Relaxed structures: Im-3m W(110) on Fm-3m ScAs(100)

10 cells of W(110) on 5 of ScAs(100), with [1-13] along [001]; the film is strained by +4.7% and +1.3% in the plane and −2.1% along its normal. The learned potential PET-MAD placed the film on the substrate, for up to three pairs of terminations. DFT then relaxed up to 6 Å on each side of the interface, with the rest of the substrate held and the rest of the film rigid, and the same atoms of each slab alone.

The interface (As25Sc25W60), relaxed in r2SCAN+rVV10:
110
Lattice="3.868 3.868 0 -11.6041 7.7361 0 0 0 38.4" pbc="T T F"
As -1.932 1.936 7.124
As 1.936 1.936 7.124
As -5.8 5.804 7.124
As -1.932 5.804 7.124
As -5.8 9.672 7.124
Sc -0.002 0.005 7.304
Sc -3.87 3.873 7.304
Sc -0.002 3.873 7.304
Sc -7.738 7.741 7.304
Sc -3.87 7.741 7.304
As -0.001 0.001 9.943
Sc -1.934 1.936 9.922
Sc 1.934 1.936 9.922
As -3.869 3.869 9.943
As -0.001 3.869 9.943
Sc -5.802 5.804 9.922
Sc -1.934 5.804 9.922
As -7.737 7.737 9.943
As -3.869 7.737 9.943
Sc -5.802 9.672 9.922
Sc 0 0 12.661
As -1.934 1.934 12.661
As 1.934 1.934 12.661
Sc -3.868 3.868 12.661
Sc 0 3.868 12.661
As -5.802 5.802 12.661
As -1.934 5.802 12.661
Sc -7.736 7.736 12.661
Sc -3.868 7.736 12.661
As -5.802 9.67 12.661
Sc 1.991 2.002 15.326
Sc -5.86 5.734 15.326
As 0.054 0.055 15.369
Sc -1.867 1.993 15.378
As -3.933 3.82 15.372
As 0.064 3.919 15.371
Sc -2.001 5.744 15.377
As -7.737 7.736 15.387
As -3.923 7.681 15.369
Sc -5.803 9.67 15.378
Sc -4.1 3.498 18.005
Sc 0.233 4.234 18.006
Sc -4.17 7.555 17.985
Sc -7.736 7.734 18.033
Sc -11.311 7.923 17.986
As -1.583 2.172 18.214
As -2.293 5.571 18.23
As -5.805 9.673 18.184
As 2.124 2.218 18.527
As -5.993 5.514 18.526
W 0.141 2.931 20.48
W 2.821 3.812 20.546
W -3.998 4.788 20.48
W -8.29 6.135 20.462
W -2.81 7.769 20.538
W -7.17 9.319 20.464
W -2.594 2.298 20.562
W -1.259 5.421 20.565
W -5.611 7.011 20.593
W -9.851 8.443 20.591
W -0.398 1.522 22.694
W -4.62 3.112 22.691
W -1.929 3.859 22.678
W 0.764 4.606 22.692
W -6.166 5.429 22.683
W -3.458 6.196 22.694
W -7.73 7.726 22.686
W -5.007 8.536 22.682
W -9.294 10.024 22.683
W -6.584 10.786 22.683
W -2.514 2.311 24.865
W 0.193 3.076 24.861
W 2.902 3.85 24.869
W -4.05 4.642 24.862
W -1.343 5.407 24.865
W -8.306 6.184 24.86
W -5.597 6.966 24.872
W -2.89 7.735 24.869
W -9.864 8.488 24.872
W -7.154 9.269 24.86
W -0.381 1.538 27.051
W -1.928 3.859 27.051
W 0.779 4.633 27.051
W -6.183 5.406 27.051
W -3.475 6.18 27.051
W -0.768 6.953 27.051
W -7.73 7.727 27.051
W -5.023 8.501 27.051
W -9.277 10.048 27.051
W -6.57 10.821 27.051
W -2.509 2.311 29.238
W 0.199 3.085 29.238
W 2.906 3.858 29.238
W -4.056 4.632 29.238
W -1.348 5.406 29.238
W -8.311 6.179 29.238
W -5.603 6.953 29.238
W -2.896 7.726 29.238
W -9.858 8.5 29.238
W -7.15 9.274 29.238
W -0.383 1.54 31.331
W -1.93 3.86 31.331
W 0.777 4.634 31.331
W -6.185 5.408 31.331
W -3.478 6.181 31.331
W -0.77 6.955 31.331
W -7.732 7.729 31.331
W -5.025 8.502 31.331
W -9.28 10.049 31.331
W -6.572 10.823 31.331

The strained slab of Im-3m W(110) alone (W60), relaxed in r2SCAN+rVV10:
60
Lattice="3.868 3.868 0 -11.6041 7.7361 0 0 0 24" pbc="T T F"
W -2.511 2.309 6.626
W 0.197 3.082 6.626
W 2.906 3.856 6.626
W -4.056 4.629 6.626
W -1.352 5.402 6.626
W -8.311 6.177 6.627
W -5.607 6.95 6.626
W -2.897 7.724 6.626
W -9.862 8.499 6.626
W -7.153 9.272 6.626
W -0.381 1.535 8.722
W -1.928 3.856 8.722
W 0.78 4.63 8.722
W -6.182 5.403 8.721
W -3.475 6.177 8.722
W -0.768 6.95 8.722
W -7.731 7.724 8.721
W -5.023 8.497 8.722
W -9.277 10.045 8.722
W -6.57 10.818 8.722
W -2.509 2.308 10.91
W 0.2 3.082 10.91
W 2.906 3.855 10.91
W -4.055 4.628 10.911
W -1.348 5.402 10.91
W -8.31 6.176 10.91
W -5.603 6.95 10.91
W -2.896 7.723 10.91
W -9.857 8.498 10.91
W -7.15 9.27 10.91
W -0.381 1.535 13.094
W -1.928 3.856 13.094
W 0.779 4.629 13.094
W -6.183 5.403 13.094
W -3.475 6.177 13.094
W -0.768 6.95 13.094
W -7.73 7.724 13.094
W -5.023 8.497 13.094
W -9.277 10.044 13.094
W -6.57 10.818 13.094
W -2.509 2.308 15.281
W 0.199 3.082 15.281
W 2.906 3.855 15.281
W -4.056 4.629 15.281
W -1.348 5.402 15.281
W -8.311 6.176 15.281
W -5.603 6.95 15.281
W -2.896 7.723 15.281
W -9.858 8.497 15.281
W -7.15 9.27 15.281
W -0.383 1.536 17.374
W -1.93 3.857 17.374
W 0.777 4.631 17.374
W -6.185 5.404 17.374
W -3.478 6.178 17.374
W -0.77 6.952 17.374
W -7.732 7.725 17.374
W -5.025 8.499 17.374
W -9.28 10.046 17.374
W -6.572 10.82 17.374
